Relaxed surfaces of MoPbBi2V2O12 (P-4)

Miller indices refer to the conventional cell with roughly a = 5.2 Å, c = 9.1 Å. A slab's termination, or an adsorbate's site, needn't be the most stable one. Unless it was free, the lattice is the bulk crystal's, which may come from another functional.

A (001) slab (4 Bi, 2 Mo, 24 O, 2 Pb and 4 V atoms), relaxed in r2SCAN with the first 16 atoms held:
36
Lattice="5.2337 0 0 0 5.2337 0 0 0 31.5557" pbc="T T F"
O 3.635 0.896 12.156
O 1.599 4.337 12.156
O 0.896 1.599 13.385
O 4.337 3.635 13.385
Bi 2.617 0 14.248
V 0 2.617 14.434
O 4.039 1.708 15.287
O 1.195 3.526 15.287
O 1.284 0.733 16.268
O 3.949 4.5 16.268
Mo 0 0 17.259
Pb 2.617 2.617 17.259
O 4.5 1.284 18.25
O 0.733 3.949 18.25
O 1.708 1.195 19.231
O 3.526 4.039 19.231
O 1.162 0.678 7.492
O 4.072 4.555 7.492
Pb 2.617 2.617 8.321
Mo 0 0 8.575
O 4.371 1.406 9.404
O 0.863 3.827 9.404
O 1.653 1.159 10.226
O 3.581 4.075 10.226
V 2.617 0 11.114
Bi 0 2.617 11.268
V 2.617 0 20.058
Bi 0 2.617 20.355
O 3.651 0.862 21.144
O 1.582 4.372 21.144
O 1.026 1.669 22.353
O 4.208 3.564 22.353
Bi 2.617 0 23.09
V 0 2.617 23.436
O 4.217 1.545 24.251
O 1.016 3.688 24.251

A (001) slab (4 Bi, 2 Mo, 24 O, 2 Pb and 4 V atoms), relaxed in r2SCAN with the first 16 atoms held:
36
Lattice="5.2337 0 0 0 5.2337 0 0 0 31.3075" pbc="T T F"
O 4.5 1.284 12.156
O 0.733 3.949 12.156
O 1.708 1.195 13.137
O 3.526 4.039 13.137
V 2.617 0 13.99
Bi 0 2.617 14.176
O 3.635 0.896 15.039
O 1.599 4.337 15.039
O 0.896 1.599 16.268
O 4.337 3.635 16.268
Bi 2.617 0 17.132
V 0 2.617 17.317
O 4.039 1.708 18.171
O 1.195 3.526 18.171
O 1.284 0.733 19.152
O 3.949 4.5 19.152
O 0.886 1.503 7.38
O 4.348 3.73 7.38
Bi 2.617 0 8.327
V 0 2.617 8.271
O 3.994 1.698 9.171
O 1.24 3.536 9.171
O 1.318 0.716 10.2
O 3.915 4.518 10.2
Pb 2.617 2.617 11.12
Mo 0 0 11.176
Mo 0 0 20.131
Pb 2.617 2.617 20.187
O 4.518 1.318 21.107
O 0.716 3.915 21.107
O 1.698 1.24 22.136
O 3.536 3.994 22.136
V 2.617 0 23.037
Bi 0 2.617 22.98
O 3.73 0.886 23.927
O 1.503 4.348 23.927

A (111) slab (6 Bi, 3 Mo, 36 O, 3 Pb and 6 V atoms), relaxed in r2SCAN with the first 22 atoms held:
54
Lattice="7.4015 0 0 3.7008 9.7112 0 0 0 25.4544" pbc="T T F"
O 4.09 3.698 10.712
O 5.637 8.873 10.922
O 1.648 2.385 11.321
O 4.063 6.676 11.262
O 7.039 6.521 11.636
V 5.551 7.388 11.774
Bi 9.252 7.559 11.845
O 5.754 2.109 11.992
Mo 3.701 4.07 12.408
Pb 7.402 4.07 12.408
O 2.274 5.135 12.426
O 7.898 9.527 12.563
O 10.606 9.461 12.722
Bi 1.85 0.581 12.972
V 5.551 0.752 13.042
O 5.128 4.838 13.146
O 3.311 2.61 13.35
O 5.465 7.841 13.426
O 7.791 2.287 14.133
O 9.338 7.463 14.344
O 5.349 0.975 14.743
O 7.764 5.265 14.683
O 7.609 5.353 7.413
O 5.646 0.526 7.635
O 3.292 7.838 8.032
O 7.729 8.066 8.153
V 9.318 8.765 8.396
Bi 5.752 8.913 8.655
O 2.006 3.66 8.827
Pb 3.581 5.531 8.907
Mo 7.37 5.727 9.037
O 7.829 1.357 9.137
O 3.166 1.119 9.243
O 5.819 6.732 9.155
Bi 5.694 1.791 9.635
V 1.851 2.225 9.626
O 6.803 4.222 9.79
O 8.974 6.297 9.81
O 9.399 9.287 10.095
O 3.25 4.925 15.07
Bi 5.736 6.078 15.133
O 2.33 0.629 15.163
V 9.287 5.939 15.249
Pb 3.545 2.641 15.903
Mo 7.306 2.611 15.851
O 5.895 3.734 15.957
O 6.847 7.786 16.064
O 4.157 8.294 16.154
Bi 9.5 8.817 16.166
V 5.739 9.094 16.37
O 1.291 3.343 16.606
O 6.98 1.167 16.794
O 9.263 6.508 16.795
O 2.414 0.055 17.776

A (110) slab (6 Bi, 3 Mo, 36 O, 3 Pb and 6 V atoms), relaxed in r2SCAN with the first 22 atoms held:
54
Lattice="7.4015 0 0 0 8.9784 0 0 0 26.7463" pbc="T T F"
O 4.09 7.987 10.991
O 5.465 3.875 11.921
O 2.274 0.991 12.028
O 1.648 7.006 12.055
Pb 0 0 12.418
Mo 3.701 0 12.418
O 5.128 0.991 12.807
O 5.754 7.006 12.78
O 1.936 3.875 12.914
O 3.311 7.987 13.844
O 0.363 1.972 14.065
O 4.197 5.104 14.182
V 1.85 2.826 14.268
Bi 5.551 3.011 14.268
Bi 1.85 5.967 14.268
V 5.551 6.153 14.268
O 6.905 5.104 14.354
O 3.338 1.972 14.47
O 0.39 7.987 14.692
O 1.764 3.875 15.622
O 5.975 0.991 15.729
O 5.349 7.006 15.756
O 0.185 8.315 7.293
O 6.191 1.324 8.528
Pb 3.684 0.122 8.78
Mo 0.084 0.171 8.761
O 1.662 1.214 9.064
O 5.713 3.951 9.334
O 1.979 7.456 9.3
O 6.81 8.076 10.061
O 4.206 1.855 10.331
O 0.736 5.07 10.307
V 5.652 2.796 10.498
O 3.415 5.354 10.542
V 1.953 6.286 10.514
Bi 1.819 2.965 10.634
Bi 5.579 5.857 10.757
O 7.251 2.107 10.926
Mo 0.026 0.041 16.122
O 2.284 6.906 16.263
Pb 3.713 8.974 16.257
O 1.472 1.067 16.484
O 5.743 3.932 16.615
O 7.145 7.998 17.491
Bi 1.906 3.104 17.737
O 3.837 2.103 17.781
Bi 5.821 5.793 17.823
V 2.061 6.271 17.863
V 5.461 2.85 18.025
O 3.154 4.916 17.982
O 0.507 5.39 18.05
O 6.728 1.825 18.2
O 2.555 7.434 18.862
O 5.531 3.994 19.247

A (112) slab (8 Bi, 4 Mo, 48 O, 4 Pb and 8 V atoms), relaxed in r2SCAN with the first 42 atoms held:
72
Lattice="7.4015 0 0 0 11.6359 0 0 0 29.0547" pbc="T T F"
O 4.063 2.693 11.547
V 5.551 8.144 11.507
O 7.039 2.436 11.86
O 5.637 4.894 11.869
Pb 0 11.502 11.877
Mo 3.701 11.502 11.877
O 2.274 0.878 12.207
V 5.551 3.223 12.247
O 3.311 9.829 12.347
Bi 1.85 3.366 12.364
O 5.128 0.383 12.808
O 0.39 9.291 13.001
O 5.349 7.857 13.198
O 0.497 5.036 13.629
O 3.204 4.926 13.762
O 2.053 7.395 13.758
O 5.465 3.171 13.958
Bi 5.551 5.647 14.245
O 0.363 0.339 14.403
V 1.85 5.79 14.363
O 3.338 0.082 14.715
O 1.936 2.539 14.725
Mo 0 9.148 14.732
Pb 3.701 9.148 14.732
V 1.85 0.869 15.102
O 5.975 10.16 15.062
Bi 5.551 1.012 15.22
O 7.012 7.475 15.203
O 1.427 9.664 15.663
O 4.09 6.937 15.857
O 1.648 5.503 16.054
O 4.197 2.682 16.485
O 6.905 2.572 16.617
O 5.754 5.041 16.613
O 1.764 0.817 16.814
Bi 1.85 3.293 17.1
V 5.551 3.436 17.218
O 4.063 9.621 17.258
O 5.637 0.185 17.58
Pb 0 6.794 17.588
Mo 3.701 6.794 17.588
O 7.039 9.363 17.571
O 0.547 2.475 7.537
O 3.371 4.707 8.865
Pb 3.708 2.287 9.015
O 0.342 4.848 9.045
O 1.946 7.068 9.098
Mo 0.09 2.503 9.167
O 5.789 3.314 9.429
V 1.945 5.465 9.448
O 7.099 0.849 9.502
Bi 5.722 5.557 9.696
O 1.679 2.802 10.104
O 3.911 0.036 10.163
O 6.87 7.205 10.849
O 4.133 7.437 10.778
O 5.756 9.744 11.146
O 2.015 5.521 11.22
Bi 2.014 7.748 11.446
O 3.321 5.138 18.043
O 2.254 7.797 18.008
V 5.579 10.099 18.02
Bi 2.074 10.391 17.955
O 5.11 7.313 18.489
O 5.582 3.129 18.892
O 1.819 2.891 19.199
O 3.029 0.258 19.295
Bi 5.524 0.987 19.648
O 0.224 0.59 19.699
O 5.443 10.23 19.657
V 1.785 1.355 20.006
O 2.097 1.574 21.551
